Relaxed structures from a DFT study of the aqueous cleavage of the Si-N bond of Si(NH2)3-N(SiH3)2 (a cluster model of silicon nitride) by two HF; 3 further explicit waters, its parts already together

They can include metastable forms and fragments. Learned potentials proposed many of the starting structures.

The reactants' complex (2 F, 20 H, 4 N, 3 O and 3 Si atoms, singlet), relaxed in B3LYP-D4 in a continuum of water:
32
pbc="F F F"
N -0.3 0.148 -1.427
Si 0.432 0.912 0.072
N -0.14 2.485 0.257
N -0.169 -0.111 1.301
N 2.133 0.871 -0.151
Si 3.116 -0.099 0.932
Si 2.955 1.789 -1.396
F -0.116 -3.054 0.735
F 0.394 -2.509 -1.423
O -3.013 -0.182 1.299
O -2.824 -3.01 1.105
O -3.127 0.421 -1.362
H 0.017 0.6 -2.292
H -1.347 0.214 -1.436
H 0.412 3.312 0.046
H -1.129 2.698 0.363
H -0.09 -1.131 1.205
H 0.015 0.164 2.267
H 2.82 -1.544 0.788
H 4.527 0.156 0.553
H 2.909 0.295 2.345
H 3.766 2.886 -0.811
H 1.916 2.365 -2.283
H 3.85 0.908 -2.183
H -0.05 -0.866 -1.508
H 0.15 -2.805 -0.359
H -3.401 0.338 2.019
H -2.03 -0.068 1.375
H -2.998 -2.054 1.225
H -1.852 -3.057 0.973
H -3.59 -0.294 -1.825
H -3.237 0.221 -0.401

The products' complex (2 F, 20 H, 4 N, 3 O and 3 Si atoms, singlet), relaxed in B3LYP-D4 in a continuum of water:
32
pbc="F F F"
N -3.279 1.177 -0.622
Si -1.385 0.767 -0.82
N -1.191 1.987 -2.01
N 0.453 0.194 -1.044
N 1.114 -2.141 0.873
Si 1.592 -3.379 -0.241
Si -0.147 -2.262 2.062
F -1.841 -0.759 -1.229
F 1.166 1.859 1.311
O 2.964 0.036 1.678
O 0.642 3.842 -0.386
O -1.185 1.041 0.787
H -3.706 0.599 0.109
H -3.442 2.152 -0.348
H -1.981 2.507 -2.387
H 3.67 0.199 1.036
H 0.64 -0.631 -0.447
H 1.119 0.914 -0.74
H 0.402 -4.227 -0.499
H 2.057 -2.773 -1.515
H 2.687 -4.243 0.276
H -0.107 -1.047 2.906
H 0.01 -3.453 2.943
H -1.468 -2.382 1.399
H -3.822 1.012 -1.477
H -0.436 1.948 -2.691
H -0.263 1.307 1.084
H 1.858 -1.474 1.144
H -0.013 3.382 -0.948
H 0.9 3.154 0.278
H 2.296 0.764 1.522
H 0.695 -0.07 -2.004

An intermediate (2 F, 20 H, 4 N, 3 O and 3 Si atoms, singlet), relaxed in B3LYP-D4 in a continuum of water:
32
pbc="F F F"
N 0.53 -0.961 1.687
Si 0.469 0.303 0.16
N 1.787 1.397 1.122
N -0.739 -0.926 -0.753
N 0.531 1.424 -1.266
Si -0.693 2.638 -1.38
Si 1.741 1.21 -2.477
F 1.779 -0.625 -0.448
F -1.698 -2.593 1.265
O -0.04 -4.434 0.392
O -2.925 -0.387 1.889
O -0.798 1.147 0.927
H 1.397 -1.505 1.712
H 0.451 -0.478 2.586
H 2.683 1.423 0.627
H 1.996 1.114 2.084
H -1.188 -1.631 -0.138
H -1.495 -0.406 -1.206
H -0.502 3.367 -2.666
H -2.076 2.091 -1.424
H -0.635 3.673 -0.314
H 1.607 2.279 -3.503
H 1.64 -0.087 -3.202
H 3.126 1.311 -1.939
H -0.252 -1.644 1.664
H 1.453 2.364 1.175
H -0.68 -3.754 0.728
H 0.635 -3.92 -0.075
H -2.548 -1.283 1.668
H -3.728 -0.309 1.354
H -1.576 0.638 1.246
H -0.252 -1.435 -1.494

An intermediate (2 F, 20 H, 4 N, 3 O and 3 Si atoms, singlet), relaxed in B3LYP-D4 in a continuum of water:
32
pbc="F F F"
N 0.169 0.823 -1.009
Si 0.311 -0.758 0.152
N -1.071 -1.578 -0.704
N 0.529 -2.29 1.395
N 1.698 0.072 1.035
Si 1.35 1.095 2.379
Si 3.31 -0.191 0.483
F 1.407 -1.47 -0.947
F -0.818 -0.046 1.247
O -2.313 -0.39 -2.769
O -2.781 1.891 0.773
O -3.034 2.112 -2.001
H 1.04 0.98 -1.523
H -0.007 1.676 -0.471
H -1.863 -1.759 -0.085
H -0.801 -2.481 -1.097
H 0.417 -1.997 2.371
H 1.467 -2.696 1.323
H 0.701 0.384 3.516
H 0.489 2.258 2.031
H 2.622 1.657 2.908
H 3.734 -1.617 0.546
H 4.253 0.565 1.351
H 3.55 0.283 -0.908
H -0.579 0.753 -1.705
H -2.752 1.223 -2.342
H -1.75 -0.495 -3.551
H -0.136 -3.052 1.238
H -2.101 1.209 0.928
H -2.842 1.967 -0.207
H -1.818 -0.861 -2.002
H -2.382 2.734 -2.357

An intermediate (2 F, 20 H, 4 N, 3 O and 3 Si atoms, singlet), relaxed in B3LYP-D4 in a continuum of water:
32
pbc="F F F"
N -0.148 1.995 0.044
Si -0.639 0.109 0.466
N -2.345 0.548 0.22
N 0.156 0.327 1.999
N 0.265 -0.524 -0.896
Si 0.318 0.164 -2.491
Si 1.016 -2.091 -0.728
F -3.327 1.546 2.269
F -1.119 -1.495 0.963
O 2.775 2.17 -0.135
O -2.905 -3.127 -0.371
O 2.967 0.22 1.788
H -0.53 2.363 -0.833
H 0.882 2.117 -0.007
H -2.942 -0.258 0.022
H -2.529 1.242 -0.508
H 0.223 1.258 2.406
H -0.085 -0.342 2.729
H 0.223 -0.918 -3.502
H 1.571 0.921 -2.748
H -0.825 1.094 -2.672
H 0.102 -3.223 -1.022
H 1.597 -2.273 0.621
H 2.122 -2.151 -1.723
H -2.901 1.121 1.405
H 1.977 0.146 1.862
H -0.484 2.638 0.769
H 2.997 1.812 -1.008
H -2.375 -3.594 -1.033
H -2.258 -2.565 0.1
H 2.951 1.432 0.498
H 3.269 -0.659 1.514

An intermediate (2 F, 20 H, 4 N, 3 O and 3 Si atoms, singlet), relaxed in B3LYP-D4 in a continuum of water:
32
pbc="F F F"
N 1.676 -0.574 -0.302
Si 0.178 0.261 -0.264
N -0.647 -1.18 -1.254
N 0.894 1.435 1.118
N -0.134 1.517 -1.432
Si -1.641 2.388 -1.386
Si 1.11 1.84 -2.607
F -1.116 0.12 0.758
F -0.89 -3.327 0.412
O -2.823 -2.121 1.661
O 0.912 -0.369 3.45
O 1.147 -2.59 1.833
H 1.874 -1.288 -1
H 1.531 -1.984 1.167
H -1.603 -0.94 -1.533
H -0.151 -1.417 -2.119
H 0.258 2.212 1.321
H 1.011 0.911 2.007
H -1.807 3.091 -0.087
H -2.793 1.464 -1.546
H -1.659 3.383 -2.482
H 0.648 2.922 -3.506
H 1.407 0.63 -3.417
H 2.374 2.263 -1.951
H 2.538 -0.156 0.039
H -0.72 -2.056 -0.676
H -2.547 -1.198 1.556
H 1.797 1.858 0.88
H 0.9 -1.222 2.949
H 0.038 -0.31 3.864
H -2.1 -2.626 1.193
H 0.339 -2.936 1.354

An intermediate (2 F, 20 H, 4 N, 3 O and 3 Si atoms, singlet), relaxed in B3LYP-D4 in a continuum of water:
32
pbc="F F F"
N -0.157 1.662 -0.129
Si 0.37 0.14 -0.96
N -1.286 -0.567 -0.806
N 0.063 0.877 -2.757
N 1.039 -0.72 0.781
Si 2.362 0.197 1.579
Si 1.393 -2.474 0.604
F 1.985 0.733 -1.096
F 0.905 -1.298 -1.759
O -2.986 0.552 -2.615
O -0.807 1.738 2.502
O -1.158 -0.923 2.785
H 0.494 2.438 -0.254
H -0.555 1.716 1.514
H -1.737 -0.358 0.085
H -1.33 -1.578 -0.929
H 0.474 1.809 -2.859
H -0.939 0.958 -2.974
H 2.333 -0.185 3.013
H 3.647 -0.244 0.998
H 2.176 1.652 1.472
H 2.597 -2.675 -0.222
H 1.685 -2.974 1.973
H 0.205 -3.181 0.094
H -1.06 1.986 -0.479
H -2.405 0.077 -1.932
H -3.304 -0.147 -3.205
H 0.478 0.288 -3.484
H -1.581 2.318 2.556
H -1.965 -1.188 2.321
H 0.225 -0.699 1.426
H -1.159 0.069 2.757

An intermediate (2 F, 20 H, 4 N, 3 O and 3 Si atoms, singlet), relaxed in B3LYP-D4 in a continuum of water:
32
pbc="F F F"
N 0.116 1.21 -0.687
Si 0.263 -0.54 0.112
N -1.475 -0.968 -0.621
N 0.295 -2.369 0.81
N 1.862 -0.162 0.872
Si 1.899 0.513 2.465
Si 3.312 -0.466 -0.023
F 0.962 -1.113 -1.319
F -0.585 -0.022 1.501
O -1.379 1.361 -3.224
O -2.723 1.915 1.224
O -3.057 1.178 -1.284
H -0.452 1.849 -0.122
H -0.296 1.218 -1.639
H -2.036 -1.523 0.033
H -1.395 -1.526 -1.476
H -0.209 -2.45 1.7
H 1.258 -2.662 0.998
H 1.316 -0.387 3.496
H 1.201 1.823 2.562
H 3.315 0.749 2.852
H 3.486 -1.903 -0.369
H 4.483 -0.073 0.801
H 3.386 0.314 -1.287
H 1.041 1.64 -0.765
H -1.369 0.51 -3.686
H -2.128 1.282 -2.529
H -0.103 -3.074 0.181
H -2.051 1.282 1.525
H -2.89 1.647 0.263
H -2.092 -0.134 -0.868
H -3.955 0.884 -1.492

An intermediate (2 F, 20 H, 4 N, 3 O and 3 Si atoms, singlet), relaxed in B3LYP-D4 in a continuum of water:
32
pbc="F F F"
N -0.34 -1.785 -0.634
Si 0.646 -0.125 -0.135
N 1.552 1.301 0.523
N 1.066 -1.088 1.546
N 0.146 0.655 -1.704
Si -1.318 1.564 -1.792
Si 1.214 0.516 -3.054
F 2.001 -0.904 -0.837
F -2.637 -1.181 1.12
O -0.144 2.363 2.304
O -1.137 -2.852 2.495
O -0.921 0.391 0.68
H 0.15 -2.642 -0.364
H -1.289 -1.851 -0.244
H 2.437 1.062 0.974
H 0.613 2.111 1.666
H 1.221 -0.429 2.315
H 0.333 -1.738 1.883
H -1.435 2.143 -3.159
H -2.544 0.749 -1.581
H -1.373 2.713 -0.848
H 1.354 -0.879 -3.554
H 2.583 1.031 -2.78
H 0.678 1.316 -4.187
H -0.436 -1.818 -1.652
H 1.783 1.969 -0.213
H -0.837 1.113 1.36
H -0.46 3.229 2.004
H -1.795 -2.256 2.054
H -1.3 -2.753 3.445
H -1.74 -0.293 0.916
H 1.928 -1.633 1.455

An intermediate (2 F, 20 H, 4 N, 3 O and 3 Si atoms, singlet), relaxed in B3LYP-D4 in a continuum of water:
32
pbc="F F F"
N -1.362 -0.516 0.124
Si 0.353 -0.878 -0.265
N 0.352 0.723 -1.4
N -0.18 -1.968 -1.807
N 1.085 0.289 1.211
Si 0.715 -0.387 2.837
Si 2.807 0.77 1.023
F 1.975 -1.098 -0.79
F -0.296 2.476 0.594
O -2.96 0.238 -1.955
O -2.539 2.839 -0.767
O 0.418 -2.276 0.735
H -1.513 0.384 0.582
H -2.41 -0.151 -1.201
H -0.368 0.697 -2.127
H 1.243 0.886 -1.875
H 0.577 -2.594 -2.097
H -0.467 -1.455 -2.646
H 1.691 -1.446 3.158
H 0.913 0.735 3.79
H -0.681 -0.841 2.931
H 3.682 -0.401 1.216
H 2.997 1.419 -0.288
H 3.091 1.758 2.094
H -1.794 -1.222 0.719
H 0.138 1.56 -0.818
H -3.86 -0.091 -1.81
H -1.711 2.7 -0.239
H -2.713 1.975 -1.196
H 0.535 1.194 1.122
H 1.258 -2.753 0.698
H -0.973 -2.564 -1.553
